Relaxed structures from a DFT study of atomic C adsorbed on Ru(0001) precovered with 5.9 I per nm²

They can include metastable forms and reference structures, such as a clean host or a free molecule. Learned potentials proposed many of the starting structures, and made any amorphous part.

A slab (CI6Ru64), relaxed in rev-vdW-DF2 with the first 32 atoms held:
71
Lattice="10.8425 0 0 -5.4212 9.3898 0 0 0 22.5" pbc="T T F"
Ru 0 1.565 6
Ru 2.711 1.565 6
Ru 5.421 1.565 6
Ru 8.132 1.565 6
Ru -1.355 3.912 6
Ru 1.355 3.912 6
Ru 4.066 3.912 6
Ru 6.777 3.912 6
Ru -2.711 6.26 6
Ru 0 6.26 6
Ru 2.711 6.26 6
Ru 5.421 6.26 6
Ru -4.066 8.607 6
Ru -1.355 8.607 6
Ru 1.355 8.607 6
Ru 4.066 8.607 6
Ru 1.355 0.783 8.138
Ru 4.066 0.783 8.138
Ru 6.777 0.783 8.138
Ru 9.487 0.783 8.138
Ru 0 3.13 8.138
Ru 2.711 3.13 8.138
Ru 5.421 3.13 8.138
Ru 8.132 3.13 8.138
Ru -1.355 5.477 8.138
Ru 1.355 5.477 8.138
Ru 4.066 5.477 8.138
Ru 6.777 5.477 8.138
Ru -2.711 7.825 8.138
Ru 0 7.825 8.138
Ru 2.711 7.825 8.138
Ru 5.421 7.825 8.138
Ru 0.003 1.563 10.266
Ru 2.727 1.553 10.267
Ru 5.421 1.571 10.277
Ru 8.132 1.566 10.268
Ru -1.353 3.91 10.261
Ru 1.358 3.906 10.275
Ru 4.072 3.925 10.3
Ru 6.777 3.905 10.273
Ru 2.714 6.248 10.267
Ru -2.706 6.257 10.261
Ru 0.012 6.26 10.254
Ru 5.417 6.265 10.28
Ru -4.061 8.604 10.252
Ru -1.357 8.609 10.261
Ru 1.361 8.599 10.285
Ru 4.066 8.602 10.278
Ru 1.354 0.774 12.304
Ru 4.08 0.759 12.336
Ru 6.784 0.789 12.321
Ru 9.489 0.786 12.319
Ru -0.003 3.115 12.346
Ru 2.71 3.09 12.32
Ru 8.15 3.144 12.326
Ru -1.352 5.459 12.315
Ru 6.774 5.492 12.324
Ru -2.701 7.832 12.308
Ru -0.037 7.825 12.316
Ru 5.455 7.859 12.319
Ru 5.418 3.12 12.368
Ru 1.27 5.433 12.356
Ru 4.135 5.452 12.441
Ru 2.705 7.885 12.412
C 2.604 6.188 13.388
I 8.184 0.131 14.605
I 1.371 2.216 14.575
I 5.673 6.542 14.625
I -1.36 8.451 14.594
I -1.937 4.31 14.68
I 5.232 2.82 15.017

A slab (CI6Ru64), relaxed in rev-vdW-DF2 with the first 32 atoms held:
71
Lattice="10.8425 0 0 -5.4212 9.3898 0 0 0 22.5" pbc="T T F"
Ru 0 1.565 6
Ru 2.711 1.565 6
Ru 5.421 1.565 6
Ru 8.132 1.565 6
Ru -1.355 3.912 6
Ru 1.355 3.912 6
Ru 4.066 3.912 6
Ru 6.777 3.912 6
Ru -2.711 6.26 6
Ru 0 6.26 6
Ru 2.711 6.26 6
Ru 5.421 6.26 6
Ru -4.066 8.607 6
Ru -1.355 8.607 6
Ru 1.355 8.607 6
Ru 4.066 8.607 6
Ru 1.355 0.783 8.138
Ru 4.066 0.783 8.138
Ru 6.777 0.783 8.138
Ru 9.487 0.783 8.138
Ru 0 3.13 8.138
Ru 2.711 3.13 8.138
Ru 5.421 3.13 8.138
Ru 8.132 3.13 8.138
Ru -1.355 5.477 8.138
Ru 1.355 5.477 8.138
Ru 4.066 5.477 8.138
Ru 6.777 5.477 8.138
Ru -2.711 7.825 8.138
Ru 0 7.825 8.138
Ru 2.711 7.825 8.138
Ru 5.421 7.825 8.138
Ru 0.007 1.569 10.255
Ru 2.724 1.555 10.258
Ru 5.426 1.557 10.269
Ru 8.135 1.569 10.268
Ru -1.354 3.917 10.264
Ru 1.362 3.915 10.275
Ru 4.076 3.917 10.287
Ru 6.781 3.908 10.274
Ru -2.702 6.262 10.275
Ru 0.008 6.263 10.266
Ru 2.716 6.256 10.275
Ru 5.402 6.258 10.293
Ru -4.058 8.602 10.252
Ru -1.353 8.611 10.266
Ru 1.364 8.593 10.294
Ru 4.059 8.607 10.264
Ru 1.361 0.778 12.293
Ru 4.073 0.763 12.326
Ru 6.802 0.799 12.332
Ru 9.503 0.798 12.301
Ru -0.001 3.124 12.335
Ru 2.71 3.085 12.318
Ru 5.427 3.113 12.325
Ru 8.154 3.148 12.331
Ru -1.345 5.467 12.335
Ru 6.774 5.497 12.322
Ru -2.73 7.837 12.325
Ru -0.05 7.836 12.338
Ru 5.444 7.855 12.298
Ru 1.282 5.443 12.365
Ru 2.724 7.895 12.425
Ru 4.116 5.41 12.457
C 2.621 6.228 13.402
I 8.342 0.212 14.621
I 1.362 2.201 14.578
I -4.232 7.387 14.623
I -1.939 4.306 14.699
I -0.742 8.984 14.712
I 4.858 3.971 14.777

A slab (CI6Ru64), relaxed in rev-vdW-DF2 with the first 32 atoms held:
71
Lattice="10.8425 0 0 -5.4212 9.3898 0 0 0 22.5" pbc="T T F"
Ru 0 1.565 6
Ru 2.711 1.565 6
Ru 5.421 1.565 6
Ru 8.132 1.565 6
Ru -1.355 3.912 6
Ru 1.355 3.912 6
Ru 4.066 3.912 6
Ru 6.777 3.912 6
Ru -2.711 6.26 6
Ru 0 6.26 6
Ru 2.711 6.26 6
Ru 5.421 6.26 6
Ru -4.066 8.607 6
Ru -1.355 8.607 6
Ru 1.355 8.607 6
Ru 4.066 8.607 6
Ru 1.355 0.783 8.138
Ru 4.066 0.783 8.138
Ru 6.777 0.783 8.138
Ru 9.487 0.783 8.138
Ru 0 3.13 8.138
Ru 2.711 3.13 8.138
Ru 5.421 3.13 8.138
Ru 8.132 3.13 8.138
Ru -1.355 5.477 8.138
Ru 1.355 5.477 8.138
Ru 4.066 5.477 8.138
Ru 6.777 5.477 8.138
Ru -2.711 7.825 8.138
Ru 0 7.825 8.138
Ru 2.711 7.825 8.138
Ru 5.421 7.825 8.138
Ru 0.003 1.562 10.262
Ru 2.717 1.558 10.272
Ru 5.422 1.562 10.25
Ru 8.137 1.561 10.256
Ru -1.351 3.916 10.253
Ru 1.364 3.908 10.274
Ru 4.064 3.921 10.294
Ru 6.784 3.912 10.268
Ru -2.711 6.264 10.269
Ru 0.014 6.26 10.26
Ru 2.72 6.255 10.271
Ru 5.408 6.267 10.307
Ru -4.063 8.6 10.271
Ru -1.357 8.607 10.262
Ru 1.361 8.596 10.277
Ru 4.077 8.6 10.287
Ru 1.342 0.788 12.316
Ru 4.081 0.767 12.315
Ru 6.778 0.797 12.299
Ru 9.48 0.799 12.324
Ru 0 3.122 12.319
Ru 2.718 3.099 12.35
Ru 5.434 3.109 12.304
Ru 8.15 3.137 12.307
Ru -1.346 5.466 12.313
Ru 6.795 5.476 12.335
Ru -2.697 7.846 12.329
Ru -0.034 7.828 12.321
Ru 1.276 5.432 12.362
Ru 5.466 7.845 12.368
Ru 2.71 7.901 12.412
Ru 4.122 5.428 12.459
C 2.601 6.241 13.392
I 8.036 0.247 14.596
I 0.899 2.127 14.647
I -2.528 4.598 14.581
I -1.286 8.639 14.589
I 4.447 3.71 14.68
I 5.759 7.564 15.005

A slab (CI6Ru64), relaxed in rev-vdW-DF2 with the first 32 atoms held:
71
Lattice="10.8425 0 0 -5.4212 9.3898 0 0 0 22.5" pbc="T T F"
Ru 0 1.565 6
Ru 2.711 1.565 6
Ru 5.421 1.565 6
Ru 8.132 1.565 6
Ru -1.355 3.912 6
Ru 1.355 3.912 6
Ru 4.066 3.912 6
Ru 6.777 3.912 6
Ru -2.711 6.26 6
Ru 0 6.26 6
Ru 2.711 6.26 6
Ru 5.421 6.26 6
Ru -4.066 8.607 6
Ru -1.355 8.607 6
Ru 1.355 8.607 6
Ru 4.066 8.607 6
Ru 1.355 0.783 8.138
Ru 4.066 0.783 8.138
Ru 6.777 0.783 8.138
Ru 9.487 0.783 8.138
Ru 0 3.13 8.138
Ru 2.711 3.13 8.138
Ru 5.421 3.13 8.138
Ru 8.132 3.13 8.138
Ru -1.355 5.477 8.138
Ru 1.355 5.477 8.138
Ru 4.066 5.477 8.138
Ru 6.777 5.477 8.138
Ru -2.711 7.825 8.138
Ru 0 7.825 8.138
Ru 2.711 7.825 8.138
Ru 5.421 7.825 8.138
Ru 0.005 1.563 10.264
Ru 2.712 1.562 10.273
Ru 5.415 1.568 10.264
Ru 8.13 1.564 10.282
Ru -1.352 3.911 10.251
Ru 1.356 3.925 10.268
Ru 4.084 3.907 10.298
Ru 6.78 3.9 10.278
Ru 0.007 6.249 10.262
Ru 2.721 6.247 10.28
Ru -2.707 6.258 10.26
Ru 5.418 6.258 10.271
Ru -4.065 8.604 10.262
Ru -1.346 8.61 10.256
Ru 1.352 8.611 10.287
Ru 4.073 8.599 10.266
Ru 1.347 0.785 12.341
Ru 9.493 0.781 12.316
Ru -0.006 3.127 12.304
Ru 2.68 3.145 12.317
Ru 8.175 3.145 12.322
Ru -1.341 5.477 12.308
Ru 1.341 5.502 12.342
Ru 6.788 5.468 12.319
Ru -2.726 7.831 12.319
Ru -0.019 7.788 12.316
Ru 2.721 7.825 12.318
Ru 5.444 7.828 12.33
Ru 3.986 0.728 12.357
Ru 6.826 0.746 12.413
Ru 5.436 3.202 12.443
Ru 4.062 5.476 12.369
C 5.307 1.501 13.391
I 1.25 2.422 14.573
I 7.129 3.988 14.623
I -0.142 6.33 14.594
I 2.85 9.37 14.6
I -4.015 7.903 14.688
I 3.693 5.478 15.017

A slab (CI6Ru64), relaxed in rev-vdW-DF2 with the first 32 atoms held:
71
Lattice="10.8425 0 0 -5.4212 9.3898 0 0 0 22.5" pbc="T T F"
Ru 0 1.565 6
Ru 2.711 1.565 6
Ru 5.421 1.565 6
Ru 8.132 1.565 6
Ru -1.355 3.912 6
Ru 1.355 3.912 6
Ru 4.066 3.912 6
Ru 6.777 3.912 6
Ru -2.711 6.26 6
Ru 0 6.26 6
Ru 2.711 6.26 6
Ru 5.421 6.26 6
Ru -4.066 8.607 6
Ru -1.355 8.607 6
Ru 1.355 8.607 6
Ru 4.066 8.607 6
Ru 1.355 0.783 8.138
Ru 4.066 0.783 8.138
Ru 6.777 0.783 8.138
Ru 9.487 0.783 8.138
Ru 0 3.13 8.138
Ru 2.711 3.13 8.138
Ru 5.421 3.13 8.138
Ru 8.132 3.13 8.138
Ru -1.355 5.477 8.138
Ru 1.355 5.477 8.138
Ru 4.066 5.477 8.138
Ru 6.777 5.477 8.138
Ru -2.711 7.825 8.138
Ru 0 7.825 8.138
Ru 2.711 7.825 8.138
Ru 5.421 7.825 8.138
Ru -1.351 3.914 10.246
Ru -0.011 1.544 10.275
Ru 8.139 1.549 10.276
Ru 2.726 1.572 10.264
Ru 5.431 1.561 10.262
Ru 1.357 3.912 10.263
Ru 4.07 3.903 10.266
Ru 6.777 3.913 10.261
Ru -2.708 6.261 10.273
Ru 0.007 6.263 10.262
Ru 2.715 6.272 10.293
Ru 5.419 6.253 10.268
Ru -4.057 8.605 10.273
Ru -1.351 8.607 10.27
Ru 1.37 8.608 10.294
Ru 4.075 8.603 10.269
Ru 1.394 0.795 12.303
Ru 4.071 0.793 12.311
Ru 6.761 0.814 12.343
Ru -0.005 3.12 12.293
Ru 2.685 3.143 12.329
Ru 5.403 3.138 12.316
Ru 8.136 3.136 12.292
Ru 1.346 5.447 12.331
Ru 4.075 5.43 12.323
Ru -1.35 5.473 12.299
Ru 6.8 5.477 12.345
Ru 0.006 7.831 12.324
Ru 9.485 0.849 12.439
Ru -2.698 7.825 12.37
Ru 2.649 7.785 12.448
Ru 5.502 7.771 12.358
C 4.187 8.537 13.394
I 2.756 0.315 14.613
I 8.046 1.832 14.624
I 1.097 3.804 14.604
I 4.812 4.317 14.7
I -2.531 5.885 14.653
I 1.14 7.685 14.758
